Relaxed point defects in Bi2MgO5 (Pbca)

Each is one defect in a periodic cell, named by the atoms that it adds and removes. Nearby atoms may have rearranged, and its site needn't be the most stable one. Unless it was free, the lattice is the bulk crystal's, which may come from another functional.

Cu in place of one Mg atom (Bi32CuMg15O80, charge -1), loosely relaxed in r2SCAN:
128
Lattice="-11.0133 0 0 -5.5066 0 10.1166 0 16.0333 0" pbc="T T T"
O -9.229 2.194 0.055
O -3.721 2.2 0.057
O -10.082 10.206 0.06
O -4.589 10.287 0.071
O -6.544 0.82 0.178
O -1.046 0.818 0.173
O -7.22 8.816 0.186
O -1.692 8.911 0.228
Bi -7.655 6.962 1.182
Bi -2.135 6.975 1.195
Bi -11.607 14.988 1.173
Bi -6.095 14.988 1.177
Bi -10.384 3.977 1.369
Bi -4.867 3.984 1.38
Cu -11.345 9.652 1.396
Bi -8.916 11.991 1.361
Bi -3.407 11.956 1.372
Mg -7.957 1.598 1.457
Mg -2.452 1.597 1.458
Mg -5.827 9.619 1.46
O -8.4 5.11 1.898
O -2.894 5.117 1.915
O -5.359 13.144 1.904
O -10.869 13.157 1.918
O -11.995 2.708 2.307
O -6.486 2.711 2.305
O -6.006 7.811 2.28
O -11.519 7.896 2.301
O -7.297 10.74 2.292
O -1.807 10.712 2.342
O -7.715 15.848 2.304
O -2.216 15.844 2.298
O -9.241 2.712 2.749
O -10.047 10.731 2.73
O -4.962 15.847 2.746
O -10.469 15.855 2.739
O -3.732 2.708 2.751
O -8.737 7.791 2.797
O -3.26 7.805 2.804
O -4.545 10.717 2.779
O -11.175 5.137 3.12
O -8.129 13.149 3.129
O -5.648 5.117 3.151
O -2.601 13.142 3.158
Mg -10.711 1.6 3.596
Mg -5.203 1.596 3.595
Mg -8.575 9.609 3.585
Mg -3.058 9.603 3.629
Bi -7.625 3.975 3.676
Bi -2.123 3.983 3.679
Bi -11.651 11.962 3.687
Bi -6.158 11.98 3.69
Bi -10.423 6.984 3.877
Bi -4.903 6.966 3.882
Bi -8.854 14.991 3.872
Bi -3.341 14.981 3.876
O -9.301 0.823 4.874
O -3.792 0.815 4.875
O -9.966 8.845 4.887
O -4.453 8.822 4.906
O -11.975 2.199 5.002
O -6.475 2.2 4.994
O -12.787 10.221 5.016
O -7.258 10.21 4.951
O -9.248 5.809 5.126
O -3.723 5.792 5.128
O -10.046 13.842 5.11
O -4.542 13.831 5.111
O -12.052 7.189 5.241
O -6.536 7.173 5.216
O -12.72 15.221 5.232
O -7.219 15.218 5.228
Bi -13.175 1.041 6.231
Bi -7.671 1.042 6.23
Bi -11.598 9.049 6.246
Bi -6.099 9.045 6.227
Bi -4.871 4.041 6.421
Bi -10.379 4.051 6.427
Bi -14.397 12.052 6.443
Bi -8.883 12.061 6.442
Mg -13.46 6.414 6.516
Mg -7.951 6.422 6.5
Mg -11.315 14.436 6.512
Mg -5.806 14.438 6.511
O -13.91 2.883 6.964
O -8.405 2.887 6.961
O -10.85 10.898 6.979
O -5.371 10.899 6.96
O -13.25 8.207 7.35
O -7.749 8.235 7.288
O -11.551 0.19 7.362
O -6.042 0.193 7.354
O -11.987 5.302 7.374
O -6.483 5.3 7.36
O -12.785 13.329 7.359
O -7.273 13.342 7.362
O -14.302 0.191 7.812
O -8.795 0.193 7.813
O -14.741 5.287 7.805
O -9.231 5.302 7.804
O -10.499 8.198 7.834
O -4.994 8.179 7.818
O -10.032 13.331 7.795
O -4.524 13.326 7.797
O -11.155 2.886 8.211
O -5.65 2.884 8.209
O -13.624 10.927 8.228
O -8.109 10.963 8.218
Bi -13.127 4.042 8.748
Bi -7.622 4.05 8.743
Mg -10.687 6.411 8.681
Mg -5.188 6.399 8.662
Bi -11.639 12.054 8.74
Bi -6.148 12.054 8.741
Mg -14.068 14.432 8.65
Mg -8.561 14.435 8.652
Bi -10.421 1.04 8.939
Bi -4.918 1.036 8.937
Bi -14.367 9.046 8.937
Bi -8.862 9.077 8.952
O -14.781 7.153 9.936
O -15.482 15.209 9.931
O -9.974 15.21 9.932
O -9.265 7.156 9.969
O -11.969 5.79 10.063
O -6.456 5.791 10.054
O -12.807 13.838 10.065
O -7.298 13.829 10.057

Cu in place of one Mg atom (Bi32CuMg15O80, charge +1), loosely relaxed in r2SCAN:
128
Lattice="-11.0133 0 0 -5.5066 0 10.1166 0 16.0333 0" pbc="T T T"
O -10.105 10.189 0.03
O -9.237 2.188 0.065
O -3.735 2.186 0.07
O -4.519 10.231 0.082
O -6.56 0.8 0.183
O -1.054 0.803 0.176
O -7.213 8.821 0.193
O -1.589 8.925 0.231
Bi -7.633 6.94 1.187
Bi -2.074 6.974 1.239
Bi -11.604 14.982 1.164
Bi -6.094 14.987 1.184
Cu -11.366 9.796 1.344
Bi -8.882 12.057 1.3
Bi -10.376 3.954 1.358
Bi -4.877 3.96 1.372
Bi -3.427 11.998 1.384
Mg -7.965 1.582 1.466
Mg -2.455 1.583 1.466
Mg -5.816 9.615 1.461
O -8.378 5.085 1.867
O -2.898 5.131 1.89
O -10.874 13.122 1.884
O -5.366 13.129 1.901
O -11.991 2.703 2.306
O -6.485 2.693 2.317
O -6.023 7.832 2.306
O -11.523 7.927 2.331
O -1.799 10.664 2.313
O -7.326 10.75 2.272
O -7.734 15.812 2.306
O -2.239 15.798 2.285
O -10.156 10.623 2.55
O -9.246 2.705 2.758
O -3.729 2.707 2.761
O -8.74 7.766 2.783
O -3.269 7.81 2.768
O -4.544 10.724 2.772
O -10.495 15.825 2.76
O -4.972 15.817 2.776
O -5.66 5.126 3.145
O -11.189 5.192 3.079
O -8.204 13.092 3.144
O -2.567 13.088 3.188
Mg -8.561 9.586 3.526
Mg -10.719 1.592 3.605
Mg -5.201 1.585 3.611
Mg -3.054 9.587 3.625
Bi -7.628 3.954 3.68
Bi -2.119 3.978 3.669
Bi -11.652 11.974 3.682
Bi -6.174 11.969 3.694
Bi -10.415 6.993 3.876
Bi -4.909 6.958 3.877
Bi -8.871 14.981 3.885
Bi -3.329 14.975 3.896
O -9.964 8.896 4.846
O -9.318 0.802 4.885
O -3.797 0.8 4.889
O -4.437 8.811 4.89
O -7.255 10.189 4.918
O -11.991 2.201 5.002
O -6.496 2.188 4.995
O -12.792 10.249 5.004
O -9.26 5.834 5.142
O -3.71 5.802 5.107
O -10.065 13.812 5.125
O -4.523 13.799 5.114
O -12.037 7.223 5.243
O -6.535 7.19 5.246
O -12.721 15.211 5.244
O -7.241 15.189 5.235
Bi -13.181 1.049 6.244
Bi -7.687 1.035 6.237
Bi -11.574 9.075 6.223
Bi -6.079 9.058 6.213
Bi -4.87 4.043 6.434
Bi -10.382 4.054 6.447
Bi -8.902 12.09 6.428
Mg -13.455 6.429 6.508
Mg -7.95 6.426 6.525
Bi -14.407 12.054 6.453
Mg -11.323 14.441 6.528
Mg -5.807 14.442 6.503
O -5.393 10.922 6.931
O -13.912 2.892 6.98
O -8.412 2.883 6.98
O -10.881 10.92 6.976
O -13.206 8.235 7.341
O -11.571 0.186 7.378
O -6.062 0.186 7.36
O -11.982 5.327 7.38
O -6.483 5.302 7.375
O -7.695 8.234 7.371
O -12.788 13.319 7.388
O -7.287 13.331 7.361
O -14.317 0.19 7.811
O -8.816 0.188 7.813
O -14.739 5.308 7.791
O -9.229 5.311 7.822
O -10.445 8.24 7.828
O -4.948 8.201 7.801
O -10.035 13.325 7.813
O -4.535 13.339 7.798
O -11.169 2.89 8.22
O -5.651 2.886 8.213
O -8.121 10.941 8.222
O -13.697 10.935 8.322
Mg -5.192 6.413 8.647
Bi -7.624 4.041 8.746
Bi -13.129 4.057 8.741
Mg -10.67 6.446 8.664
Bi -6.143 12.087 8.734
Mg -14.068 14.443 8.66
Mg -8.563 14.444 8.661
Bi -11.643 12.066 8.754
Bi -10.435 1.041 8.941
Bi -4.924 1.037 8.937
Bi -14.333 9.007 8.939
Bi -8.82 9.103 8.939
O -14.758 7.149 9.923
O -9.16 7.258 9.936
O -15.48 15.206 9.938
O -9.988 15.2 9.934
O -11.897 5.82 10.085
O -6.44 5.827 10.068
O -12.838 13.801 10.105
O -7.295 13.813 10.052

Cu in place of one Mg atom (Bi32CuMg15O80, atomic moments summing to 1 μB), loosely relaxed in r2SCAN:
128
Lattice="-11.0133 0 0 -5.5066 0 10.1166 0 16.0333 0" pbc="T T T"
O -10.07 10.207 0.031
O -9.232 2.192 0.06
O -3.728 2.193 0.064
O -4.532 10.225 0.075
O -6.551 0.811 0.182
O -1.047 0.811 0.176
O -7.212 8.819 0.188
O -1.66 8.892 0.203
Bi -7.648 6.954 1.183
Bi -2.108 6.988 1.203
Bi -11.606 14.985 1.174
Bi -6.093 14.986 1.183
Bi -8.904 12.009 1.341
Bi -10.379 3.967 1.365
Bi -4.872 3.974 1.371
Cu -11.355 9.743 1.374
Bi -3.405 11.981 1.388
Mg -7.96 1.59 1.461
Mg -2.452 1.592 1.462
Mg -5.818 9.614 1.46
O -8.388 5.099 1.88
O -2.895 5.135 1.892
O -10.875 13.141 1.902
O -5.362 13.14 1.908
O -11.991 2.707 2.305
O -6.485 2.705 2.31
O -6.019 7.821 2.297
O -11.523 7.903 2.309
O -7.306 10.742 2.284
O -1.813 10.7 2.339
O -7.726 15.83 2.303
O -2.228 15.824 2.292
O -10.089 10.684 2.651
O -9.243 2.708 2.753
O -3.73 2.713 2.753
O -8.742 7.78 2.791
O -3.268 7.812 2.775
O -4.548 10.722 2.769
O -10.483 15.84 2.754
O -4.969 15.836 2.762
O -5.653 5.123 3.148
O -11.176 5.16 3.108
O -8.162 13.12 3.144
O -2.593 13.125 3.174
Mg -10.715 1.597 3.602
Mg -5.202 1.595 3.602
Mg -8.576 9.604 3.556
Mg -3.058 9.598 3.622
Bi -7.628 3.966 3.678
Bi -2.12 3.983 3.669
Bi -11.653 11.966 3.679
Bi -6.165 11.975 3.688
Bi -10.422 6.99 3.873
Bi -4.908 6.963 3.876
Bi -8.861 14.981 3.877
Bi -3.34 14.981 3.886
O -9.308 0.809 4.88
O -3.795 0.812 4.881
O -4.446 8.814 4.894
O -9.967 8.866 4.872
O -7.259 10.191 4.94
O -11.986 2.203 5.001
O -6.489 2.193 4.992
O -12.798 10.229 5.016
O -9.259 5.826 5.136
O -3.715 5.801 5.112
O -10.05 13.826 5.125
O -4.535 13.822 5.119
O -12.048 7.213 5.243
O -6.535 7.183 5.24
O -12.723 15.217 5.237
O -7.233 15.202 5.236
Bi -13.179 1.045 6.237
Bi -7.679 1.038 6.236
Bi -11.588 9.067 6.237
Bi -6.088 9.052 6.225
Bi -4.871 4.039 6.429
Bi -10.381 4.052 6.437
Bi -14.399 12.052 6.444
Bi -8.898 12.073 6.432
Mg -13.46 6.424 6.512
Mg -7.953 6.422 6.515
Mg -11.32 14.439 6.521
Mg -5.811 14.434 6.514
O -5.378 10.907 6.95
O -13.912 2.886 6.974
O -8.409 2.884 6.97
O -10.868 10.912 6.972
O -7.722 8.224 7.35
O -11.561 0.19 7.369
O -6.053 0.187 7.36
O -11.986 5.315 7.375
O -6.484 5.299 7.366
O -13.217 8.214 7.357
O -12.787 13.324 7.375
O -7.283 13.323 7.367
O -14.312 0.189 7.81
O -8.806 0.189 7.813
O -14.742 5.299 7.795
O -9.233 5.306 7.814
O -10.463 8.224 7.832
O -4.962 8.189 7.802
O -10.033 13.325 7.806
O -4.531 13.323 7.808
O -11.164 2.89 8.218
O -5.65 2.886 8.211
O -13.636 10.92 8.248
O -8.121 10.925 8.219
Bi -7.624 4.044 8.743
Bi -13.13 4.051 8.743
Mg -10.685 6.431 8.669
Mg -5.192 6.409 8.653
Bi -11.646 12.06 8.746
Bi -6.143 12.059 8.745
Mg -14.069 14.438 8.658
Mg -8.562 14.438 8.659
Bi -10.427 1.042 8.939
Bi -4.921 1.038 8.936
Bi -14.349 9.034 8.942
Bi -8.829 9.079 8.948
O -14.768 7.153 9.922
O -9.229 7.218 9.937
O -15.48 15.212 9.938
O -9.979 15.208 9.935
O -11.933 5.807 10.076
O -6.455 5.814 10.058
O -12.811 13.824 10.075
O -7.289 13.824 10.052
